Relaxed surfaces of SeMg3S2 (P-3m1)

Miller indices refer to the conventional cell with roughly a = 3.7 Å, c = 9.1 Å. A slab's termination, or an adsorbate's site, needn't be the most stable one. Unless it was free, the lattice is the bulk crystal's, which may come from another functional.

A (01-12) slab (15 Mg, 10 S and 5 Se atoms), relaxed in r2SCAN+rVV10:
30
Lattice="3.7331 0 0 0 11.2005 0 0 0 24.9702" pbc="T T F"
Se 0 11.178 6.996
S 0 3.789 7.163
S 0 7.443 7.213
Mg 1.867 1.937 7.27
Mg 1.867 9.256 7.341
Mg 1.867 5.619 7.373
Mg 0 3.8 9.77
Mg 0 7.474 9.827
Mg 0 11.127 9.775
Se 1.867 1.847 9.855
S 1.867 5.633 9.874
S 1.867 9.319 9.872
Mg 1.867 5.68 12.448
Mg 1.867 1.786 12.523
Se 0 3.733 12.485
S 0 7.505 12.47
Mg 1.867 9.333 12.485
S 0 11.161 12.5
S 1.867 1.832 15.097
Se 1.867 5.619 15.116
S 1.867 9.347 15.098
Mg 0 11.192 15.143
Mg 0 3.666 15.2
Mg 0 7.539 15.196
Mg 1.867 1.847 17.597
Mg 1.867 9.41 17.629
Mg 1.867 5.529 17.701
S 0 0.022 17.757
S 0 3.676 17.807
Se 0 7.488 17.975

A (01-13) slab (30 Mg, 20 S and 10 Se atoms), relaxed in r2SCAN+rVV10:
60
Lattice="7.4662 0 0 -1.8666 13.3308 0 0 0 25.4099" pbc="T T F"
Se 5.601 12.851 6.775
Mg -0.22 11.176 7.712
Mg 3.956 11.178 7.717
S 1.868 9.75 7.845
S 5.601 9.357 7.999
Mg 0.023 7.776 8.493
Mg 3.709 7.779 8.487
S 5.602 5.97 8.605
S 1.867 6.059 8.58
Mg -0.021 4.229 9.079
Mg 3.752 4.243 9.079
Mg 0.005 0.431 9.196
Se 1.887 2.344 9.189
Se 5.575 2.297 9.208
Mg 3.729 0.548 9.936
S 3.727 12.036 10.089
S 0.01 12.052 10.08
Mg 5.6 10.142 10.508
Mg 1.866 10.235 10.47
S 0.019 8.399 10.904
S 3.716 8.395 10.905
Mg 1.877 6.574 11.146
Mg 5.589 6.57 11.135
Se 0.003 4.706 11.617
Se 3.73 4.673 11.636
Mg 1.814 2.757 11.891
Mg 5.652 2.751 11.891
S 0.002 0.998 12.405
S 3.73 1.018 12.394
Mg 0 12.546 12.705
Mg 3.733 12.546 12.705
S 5.603 10.742 13.016
S 1.865 10.763 13.005
Mg 0.053 9.004 13.519
Mg 3.681 9.01 13.519
Se 1.864 7.055 13.793
Se 5.603 7.088 13.774
Mg -0.01 5.187 14.263
Mg 3.744 5.191 14.275
S 1.848 3.361 14.506
S 5.617 3.366 14.505
Mg 0 1.526 14.94
Mg 3.733 1.619 14.902
S -0.01 13.04 15.33
S 3.739 13.055 15.321
Mg 5.604 11.212 15.474
Se -0.021 9.417 16.221
Se 3.758 9.464 16.202
Mg 1.861 11.33 16.214
Mg 1.887 7.532 16.331
Mg 5.581 7.517 16.331
S -0.001 5.702 16.83
S 3.731 5.791 16.805
Mg 1.844 3.985 16.917
Mg 5.624 3.982 16.923
S 3.732 2.403 17.411
S -0.001 2.011 17.565
Mg 2.086 0.585 17.698
Mg 5.377 0.582 17.693
Se 1.865 12.241 18.635

A (01-11) slab (30 Mg, 20 S and 10 Se atoms), relaxed in r2SCAN+rVV10:
60
Lattice="7.4662 0 0 -1.8666 9.7002 0 0 0 29.5606" pbc="T T F"
Se 0.007 0.509 6.707
Mg 5.829 2.15 7.754
Mg 1.638 2.156 7.759
S 3.735 3.599 8.041
S -0.006 3.939 8.241
Mg 1.884 5.49 8.866
Mg 5.579 5.483 8.902
Mg 5.613 9.025 9.025
S 0.006 7.237 9.204
S 3.729 7.171 9.164
Mg 1.858 8.817 9.886
Se 5.589 1.02 10.094
Se 1.871 1.056 10.114
Mg 3.728 2.94 10.597
Mg 0.012 3.008 10.698
S 1.891 4.724 11.245
S 5.578 4.691 11.258
Mg -0.042 6.531 11.719
Mg 3.773 6.522 11.737
S 1.869 8.235 12.306
S 5.598 8.241 12.3
Mg 1.834 0.27 12.776
Mg 5.632 0.27 12.764
Se 3.733 2.144 13.205
Se -0.001 2.169 13.226
Mg 1.883 4.042 13.748
Mg 5.584 4.032 13.785
S 0.001 5.767 14.246
S 3.733 5.772 14.263
Mg 5.604 7.557 14.734
Mg 1.863 7.53 14.826
S -0.001 9.321 15.315
S 3.734 9.316 15.297
Mg -0.016 1.345 15.813
Mg 3.749 1.356 15.775
Se 1.867 3.218 16.335
Se 5.6 3.243 16.356
Mg 0.033 5.117 16.785
Mg 3.701 5.117 16.796
S 1.869 6.847 17.261
S 5.597 6.853 17.255
Mg 0.042 8.557 17.842
Mg 3.693 8.565 17.824
S -0.024 0.663 18.316
S 3.755 0.697 18.303
Mg 1.855 2.38 18.862
Mg 5.605 2.448 18.964
Se -0.004 4.332 19.447
Se 3.744 4.367 19.466
Mg 5.608 6.271 19.674
S -0.006 7.851 20.356
S 3.737 7.917 20.397
Mg 1.853 6.063 20.535
Mg 1.887 9.605 20.659
Mg 5.582 9.598 20.695
S 1.872 1.448 21.319
S 5.598 1.789 21.52
Mg 0.228 3.232 21.801
Mg 3.504 3.238 21.807
Se 1.86 4.879 22.853
